Relaxed structures: Cmcm Fe3Al2Si4(010) on I4/m Ti5Se4(100)

1 cell of Fe3Al2Si4(010) on 1 of Ti5Se4(100), with [100] along [001]; the film is strained by −3.0% and −3.8% in the plane and +2.6% along its normal. The learned potential PET-MAD placed the film on the substrate, for up to three pairs of terminations. DFT then relaxed up to 6 Å on each side of the interface, with the rest of the substrate held and the rest of the film rigid, and the same atoms of each slab alone.

The interface (8 Al, 12 Fe, 12 Se, 16 Si and 15 Ti atoms), relaxed in r2SCAN+rVV10:
63
Lattice="3.4847 0 0 0 9.658 0 0 0 40.96" pbc="T T F"
Se 1.739 4.248 6.757
Ti 3.48 5.902 7.68
Ti 3.481 3.107 8.286
Se 1.738 7.446 8.789
Ti 1.739 4.814 9.419
Se 1.738 2.139 9.921
Ti 3.48 6.719 10.615
Ti 3.482 3.562 11.248
Se 3.484 9.093 11.581
Se 1.737 5.388 12.015
Ti 1.742 1.233 12.33
Ti 1.742 7.787 12.958
Se 0 2.633 13.643
Ti 0 0 14.198
Se 0 7.025 14.753
Ti 1.742 1.871 15.438
Ti 1.742 8.41 16.068
Se 1.742 4.289 16.338
Se 0 0.549 16.799
Ti 0 6.068 17.165
Ti 0 2.949 17.715
Se 1.742 7.479 18.473
Ti 1.743 4.818 18.935
Se 1.743 2.151 19.501
Ti 0 6.884 20.392
Ti 0 3.545 20.848
Se 1.743 5.318 21.379
Al 1.743 8.683 21.939
Al 1.743 1.679 22.096
Fe 0.001 0.447 23.245
Fe 1.743 4.049 23.285
Fe 1.743 6.502 23.326
Si 0.001 2.695 23.597
Si 0.001 7.877 23.592
Si 0.001 5.283 24.232
Si 1.743 0.446 24.614
Si 1.743 3.011 25.315
Si 1.743 7.555 25.324
Fe 0.001 1.655 25.739
Fe 1.743 5.277 25.741
Fe 0.001 8.912 25.744
Al 0.001 3.921 26.851
Al 0.001 6.641 26.852
Si 1.743 0.452 27.006
Si 1.743 5.282 28.163
Al 0.001 1.833 28.296
Al 0.001 8.731 28.297
Fe 1.744 0.452 29.353
Fe 0 4.081 29.406
Fe 0 6.483 29.404
Si 1.742 2.707 29.83
Si 1.743 7.853 29.831
Si 1.741 5.284 30.545
Si 0 0.454 30.782
Si 3.484 3.044 31.533
Si 3.484 7.519 31.531
Fe 1.742 1.649 31.864
Fe 3.483 5.282 31.921
Fe 1.742 8.919 31.86
Si 0.002 0.457 33.136
Al 1.741 3.812 33.184
Al 1.741 6.746 33.18
Si 0.001 5.279 34.329

The slab of I4/m Ti5Se4(100) alone (12 Se and 15 Ti atoms), relaxed in r2SCAN+rVV10:
27
Lattice="3.4847 0 0 0 9.658 0 0 0 28" pbc="T T F"
Se 1.739 4.248 6.557
Ti 3.48 5.902 7.481
Ti 3.481 3.107 8.086
Se 1.738 7.446 8.589
Ti 1.739 4.814 9.22
Se 1.738 2.139 9.722
Ti 3.48 6.719 10.416
Ti 3.482 3.562 11.048
Se 3.484 9.093 11.382
Se 1.737 5.388 11.815
Ti 1.742 1.233 12.131
Ti 1.742 7.787 12.758
Se 0 2.633 13.443
Ti 0 0 13.998
Se 0 7.025 14.553
Ti 1.742 1.871 15.238
Ti 1.743 8.411 15.861
Se 1.744 4.261 16.217
Se 0 0.551 16.607
Ti 0.001 6.102 16.974
Ti 0.001 2.91 17.596
Se 1.744 7.531 18.285
Ti 1.744 4.855 18.803
Se 1.743 2.226 19.422
Ti 0.001 6.563 19.914
Ti 0.001 3.749 20.555
Se 1.744 5.418 21.447

The strained slab of Cmcm Fe3Al2Si4(010) alone (8 Al, 12 Fe and 16 Si atoms), relaxed in r2SCAN+rVV10:
36
Lattice="3.4847 0 0 0 9.658 0 0 0 25.6" pbc="T T F"
Al 1.745 1.861 6.634
Al 1.745 8.767 6.634
Fe 0.003 0.485 7.772
Fe 1.745 4.074 7.776
Fe 1.745 6.554 7.776
Si 0.003 2.735 8.153
Si 0.003 7.893 8.153
Si 0.003 5.314 8.688
Si 1.745 0.485 9.182
Si 1.745 3.095 9.828
Si 1.745 7.533 9.827
Fe 0.003 1.69 10.277
Fe 0.003 8.938 10.276
Fe 1.745 5.314 10.361
Al 0.003 3.941 11.4
Al 0.003 6.687 11.4
Si 1.745 0.484 11.552
Si 1.745 5.314 12.718
Al 0.003 1.865 12.851
Al 0.003 8.763 12.852
Fe 1.746 0.485 13.908
Fe 0.002 4.113 13.961
Fe 0.003 6.516 13.959
Si 1.745 2.74 14.385
Si 1.745 7.885 14.386
Si 1.743 5.316 15.101
Si 0.003 0.486 15.337
Si 0.001 3.077 16.088
Si 0.002 7.551 16.087
Fe 1.744 1.681 16.419
Fe 1.744 8.951 16.416
Fe 0 5.314 16.476
Si 0.004 0.489 17.691
Al 1.743 3.844 17.739
Al 1.743 6.779 17.735
Si 0.003 5.311 18.884

The interface (8 Al, 12 Fe, 12 Se, 16 Si and 15 Ti atoms), relaxed in r2SCAN+rVV10:
63
Lattice="3.4847 0 0 0 9.658 0 0 0 40.32" pbc="T T F"
Se 1.739 4.248 6.537
Ti 3.48 5.902 7.46
Ti 3.481 3.107 8.066
Se 1.738 7.446 8.569
Ti 1.739 4.814 9.199
Se 1.738 2.139 9.702
Ti 3.48 6.719 10.396
Ti 3.482 3.562 11.028
Se 3.484 9.093 11.362
Se 1.737 5.388 11.795
Ti 1.742 1.233 12.111
Ti 1.742 7.787 12.738
Se 0 2.633 13.423
Ti 0 0 13.978
Se 0 7.025 14.533
Ti 1.742 1.871 15.218
Ti 1.742 8.44 15.803
Se 1.743 4.247 16.184
Se 0 0.58 16.594
Ti 0.001 6.065 16.932
Ti 0 2.955 17.63
Se 1.743 7.51 18.161
Ti 1.743 4.869 18.752
Se 1.743 2.267 19.467
Ti 0.001 7.054 20.065
Ti 0 3.555 21.011
Se 1.743 5.499 21.149
Si 1.743 8.437 21.599
Al 0.001 0.213 22.733
Si 1.743 3.172 22.885
Al 0.001 6.943 22.872
Fe 1.743 8.293 24.048
Fe 0.001 2.248 24.117
Fe 0.001 4.606 24.114
Si 1.743 6.022 24.439
Si 1.743 0.854 24.48
Si 1.743 3.492 25.234
Si 0.001 8.272 25.443
Si 0.001 5.686 26.142
Si 0.001 1.19 26.166
Fe 0.001 3.434 26.646
Fe 1.743 7.071 26.567
Fe 1.743 9.466 26.577
Al 1.743 2.06 27.733
Al 1.743 4.828 27.729
Si 0.002 8.268 27.872
Si 0 3.441 28.996
Al 1.743 6.908 29.156
Al 1.743 9.633 29.157
Fe 0.002 8.27 30.213
Fe 1.742 2.227 30.258
Fe 1.743 4.656 30.256
Si 0.001 0.842 30.702
Si 0.001 6.036 30.696
Si 0 3.441 31.337
Si 1.743 8.27 31.865
Si 1.743 1.182 32.387
Si 1.741 5.698 32.385
Fe 1.742 3.44 32.733
Fe 3.483 7.029 32.728
Fe 3.484 9.512 32.735
Al 3.483 2.096 33.863
Al 3.479 4.78 33.859

The strained slab of Cmcm Fe3Al2Si4(010) alone (8 Al, 12 Fe and 16 Si atoms), relaxed in r2SCAN+rVV10:
36
Lattice="3.4847 0 0 0 9.658 0 0 0 25.6" pbc="T T F"
Si 1.746 8.32 6.552
Al 0.004 0.092 7.802
Al 0.003 6.889 7.802
Si 1.746 3.493 7.861
Fe 0.004 2.303 9.119
Fe 0.003 4.68 9.12
Fe 1.746 8.32 9.145
Si 1.746 0.896 9.449
Si 1.746 6.087 9.45
Si 1.746 3.491 10.233
Si 0.004 8.321 10.48
Si 0.003 1.25 11.159
Si 0.003 5.733 11.159
Fe 1.746 7.115 11.6
Fe 1.746 9.526 11.6
Fe 0.003 3.491 11.659
Al 1.746 2.102 12.748
Al 1.746 4.88 12.748
Si 0.004 8.319 12.895
Si 0.003 3.491 14.018
Al 1.746 0.026 14.18
Al 1.746 6.959 14.178
Fe 0.004 8.321 15.236
Fe 1.745 2.277 15.281
Fe 1.746 4.706 15.279
Si 0.003 0.892 15.724
Si 0.003 6.087 15.719
Si 0.003 3.491 16.36
Si 1.746 8.32 16.887
Si 1.746 1.233 17.409
Si 1.743 5.749 17.407
Fe 1.745 3.49 17.756
Fe 0.001 7.08 17.75
Fe 0.002 9.562 17.757
Al 0.001 2.147 18.885
Al 3.482 4.831 18.881

The interface (8 Al, 12 Fe, 12 Se, 16 Si and 15 Ti atoms), relaxed in r2SCAN+rVV10:
63
Lattice="3.4847 0 0 0 9.658 0 0 0 40.32" pbc="T T F"
Se 1.739 4.248 6.591
Ti 3.48 5.902 7.514
Ti 3.481 3.107 8.12
Se 1.738 7.446 8.623
Ti 1.739 4.814 9.253
Se 1.738 2.139 9.756
Ti 3.48 6.719 10.449
Ti 3.482 3.562 11.082
Se 3.484 9.093 11.416
Se 1.737 5.388 11.849
Ti 1.742 1.233 12.165
Ti 1.742 7.787 12.792
Se 0 2.633 13.477
Ti 0 0 14.032
Se 0 7.025 14.587
Ti 1.742 1.871 15.272
Ti 1.742 8.411 15.884
Se 1.742 4.26 16.231
Se 0 0.548 16.642
Ti 0 6.074 16.967
Ti 0 2.924 17.627
Se 1.742 7.464 18.278
Ti 1.743 4.798 18.843
Se 1.742 2.162 19.416
Ti 0 6.698 20.007
Ti 0 3.537 20.772
Se 1.742 5.571 21.411
Si 3.484 7.957 22.433
Al 1.743 1.188 22.649
Al 1.742 3.751 22.947
Fe 0 2.568 23.934
Fe 1.742 6.198 23.912
Fe 1.742 8.643 23.895
Si 0 0.352 24.265
Si 0 4.835 24.344
Si 0 7.4 24.87
Si 1.742 2.559 25.322
Si 1.742 0.002 25.96
Si 1.742 5.172 25.996
Fe 0 1.388 26.42
Fe 0 3.79 26.422
Fe 1.742 7.418 26.42
Al 0 6.07 27.533
Al 0 8.786 27.519
Si 1.743 2.594 27.693
Si 1.742 7.425 28.834
Al 0 1.223 28.967
Al 0 3.97 28.968
Fe 1.744 2.595 30.041
Fe 0 6.215 30.093
Fe 0 8.634 30.091
Si 1.743 0.346 30.51
Si 1.742 4.841 30.512
Si 1.742 7.424 31.186
Si 0 2.597 31.483
Si 3.484 0.018 32.218
Si 0 5.173 32.219
Fe 1.74 1.392 32.559
Fe 1.74 3.801 32.566
Fe 0 7.424 32.595
Al 1.741 6.065 33.713
Al 1.738 8.782 33.71
Si 0.001 2.596 33.838

The strained slab of Cmcm Fe3Al2Si4(010) alone (8 Al, 12 Fe and 16 Si atoms), relaxed in r2SCAN+rVV10:
36
Lattice="3.4847 0 0 0 9.658 0 0 0 25.6" pbc="T T F"
Si 0 7.397 7.22
Al 1.742 1.195 7.327
Al 1.742 3.94 7.327
Fe 0 2.568 8.393
Fe 1.743 6.206 8.467
Fe 1.743 8.587 8.466
Si 0 0.308 8.798
Si 0 4.828 8.799
Si 0 7.397 9.598
Si 1.742 2.568 9.803
Si 1.742 5.154 10.509
Si 1.742 9.638 10.509
Fe 0 1.371 10.926
Fe 0 3.764 10.926
Fe 1.743 7.396 11.01
Al 0 6.027 12.076
Al 0 8.766 12.076
Si 1.743 2.567 12.205
Si 1.743 7.396 13.37
Al 0.001 1.194 13.504
Al 0.001 3.941 13.504
Fe 1.744 2.566 14.577
Fe 0.001 6.186 14.63
Fe 0.001 8.605 14.627
Si 1.744 0.317 15.046
Si 1.743 4.812 15.048
Si 1.743 7.395 15.723
Si 0.001 2.568 16.019
Si 0.001 5.144 16.756
Si 0 9.647 16.754
Fe 1.741 1.363 17.095
Fe 1.741 3.772 17.102
Fe 0.001 7.395 17.131
Al 1.742 6.036 18.249
Al 1.739 8.753 18.246
Si 0.002 2.567 18.375
